Relaxed surfaces of Y6TeO12 (R-3)

Miller indices refer to the conventional cell with roughly a = 9.8 Å, c = 9.3 Å. A slab's termination, or an adsorbate's site, needn't be the most stable one. Unless it was free, the lattice is the bulk crystal's, which may come from another functional.

A (0001) slab (48 O, 4 Te and 24 Y atoms), relaxed in r2SCAN:
76
Lattice="9.7845 0 0 4.8922 8.4736 0 0 0 26.7079" pbc="T T F"
O 1.667 0.4 7.796
O 8.604 1.243 7.796
O 4.405 6.83 7.796
O 10.999 4.09 8.077
O 7.827 5.377 8.077
O 10.527 7.481 8.077
Y 8.949 3.521 8.512
Y 12.046 5.99 8.512
Y 8.359 7.437 8.512
Te 0 0 8.693
Y 6.417 0.925 8.938
Y 2.484 2.454 8.938
Y 5.775 5.095 8.938
O 4.126 0.999 9.25
O 6.857 3.074 9.25
O 3.694 4.401 9.25
O 10.254 1.586 9.801
O 6.031 7.274 9.801
O 13.069 8.087 9.801
O 9.234 4.087 10.764
O 11.413 5.954 10.764
O 8.707 6.907 10.764
O 6.147 1.162 11.149
O 2.825 2.57 11.149
O 5.705 4.743 11.149
Y 4.047 0.709 11.556
Y 7.147 3.15 11.556
Y 3.483 4.614 11.556
Te 9.784 5.649 11.807
Y 10.593 2.151 12.021
Y 6.351 6.698 12.021
Y 12.409 8.098 12.021
O 2.045 0.29 12.43
O 8.511 1.626 12.43
O 4.121 6.558 12.43
O 10.866 4.422 12.85
O 8.18 5.326 12.85
O 10.307 7.2 12.85
O 4.37 1.274 13.858
O 6.496 3.148 13.858
O 3.81 4.052 13.858
O 10.556 1.916 14.278
O 6.166 6.848 14.278
O 12.632 8.184 14.278
Y 2.267 0.376 14.687
Y 8.326 1.776 14.687
Y 4.084 6.322 14.687
Te 4.892 2.825 14.901
Y 11.194 3.859 15.152
Y 7.53 5.323 15.152
Y 10.63 7.765 15.152
O 8.972 3.731 15.559
O 11.852 5.904 15.559
O 8.53 7.312 15.559
O 5.97 1.567 15.944
O 3.264 2.52 15.944
O 5.442 4.387 15.944
O 1.608 0.386 16.907
O 8.646 1.199 16.907
O 4.423 6.888 16.907
O 10.983 4.072 17.458
O 7.82 5.4 17.458
O 10.551 7.475 17.458
Y 8.901 3.379 17.77
Y 12.192 6.019 17.77
Y 8.26 7.549 17.77
Te 0 0 18.015
Y 6.318 1.036 18.196
Y 2.631 2.484 18.196
Y 5.728 4.953 18.196
O 4.15 0.993 18.63
O 6.85 3.097 18.63
O 3.678 4.383 18.63
O 10.271 1.644 18.912
O 6.072 7.23 18.912
O 13.01 8.073 18.912

A (21-31) slab (48 O, 4 Te and 24 Y atoms), relaxed in r2SCAN:
76
Lattice="6.4491 0 0 2.9203 13.2027 0 0 0 26.6588" pbc="T T F"
O 6.405 7.686 7.739
O 3.104 9.375 7.878
O 6.136 11.529 7.948
O 3.056 5.882 8.089
O 0.451 0.245 8.322
O 2.83 1.696 8.404
Y 7.329 9.609 8.455
Y 4.359 7.669 8.568
Y 7.385 13.095 8.675
Y 7.484 6.174 8.839
Y 4.104 11.075 8.807
Y 3.935 4.093 8.86
Te 1.037 1.918 8.974
O 5.603 2.366 9.04
O 1.507 3.765 9.181
O 5.438 5.637 9.444
O 8.353 11.309 9.519
O 5.319 9.395 9.691
O 8.129 8.023 10.006
O 4.178 0.169 10.787
O 1.128 1.599 10.812
O 3.958 3.918 11.003
O 4.098 11.551 11.074
O 1.393 5.791 11.365
O 3.831 7.274 11.455
Y 5.117 2.012 11.606
Y 5.424 5.624 11.668
Y 8.392 11.607 11.71
Te 1.978 7.61 11.845
Y 4.942 9.596 11.843
Y 1.994 3.59 11.949
Y 5.216 13.117 12.08
O 6.532 7.884 12.279
O 2.516 9.408 12.296
O 6.293 3.624 12.524
O 6.392 11.276 12.556
O 3.245 1.87 12.777
O 6.226 0.392 12.913
O 2.17 7.201 13.746
O 5.151 5.723 13.882
O 2.103 3.969 14.135
O 4.924 9.52 14.103
O 8.8 11.388 14.363
O 4.784 12.912 14.38
Y 6.101 7.679 14.579
Y 6.402 4.003 14.709
Y 6.375 11.2 14.815
Te 9.338 13.186 14.814
Y 2.924 9.189 14.949
Y 2.972 1.97 14.991
Y 3.279 5.582 15.053
O 4.565 0.319 15.204
O 0.553 1.802 15.294
O 7.218 9.245 15.585
O 4.438 3.675 15.656
O 7.268 5.995 15.846
O 4.218 7.424 15.872
O 3.188 12.773 16.652
O 5.997 11.401 16.968
O 2.963 9.487 17.14
O 2.958 1.957 17.215
O 6.889 3.828 17.478
O 2.793 5.227 17.618
Te 7.359 5.675 17.685
Y 0.912 1.42 17.82
Y 4.461 3.5 17.798
Y 7.212 9.721 17.851
Y 3.931 7.701 17.984
Y 6.958 13.127 18.091
Y 3.987 11.187 18.203
O 5.566 5.897 18.255
O 7.945 7.349 18.337
O 5.34 1.711 18.57
O 5.18 9.267 18.711
O 8.212 11.421 18.781
O 4.911 13.11 18.92
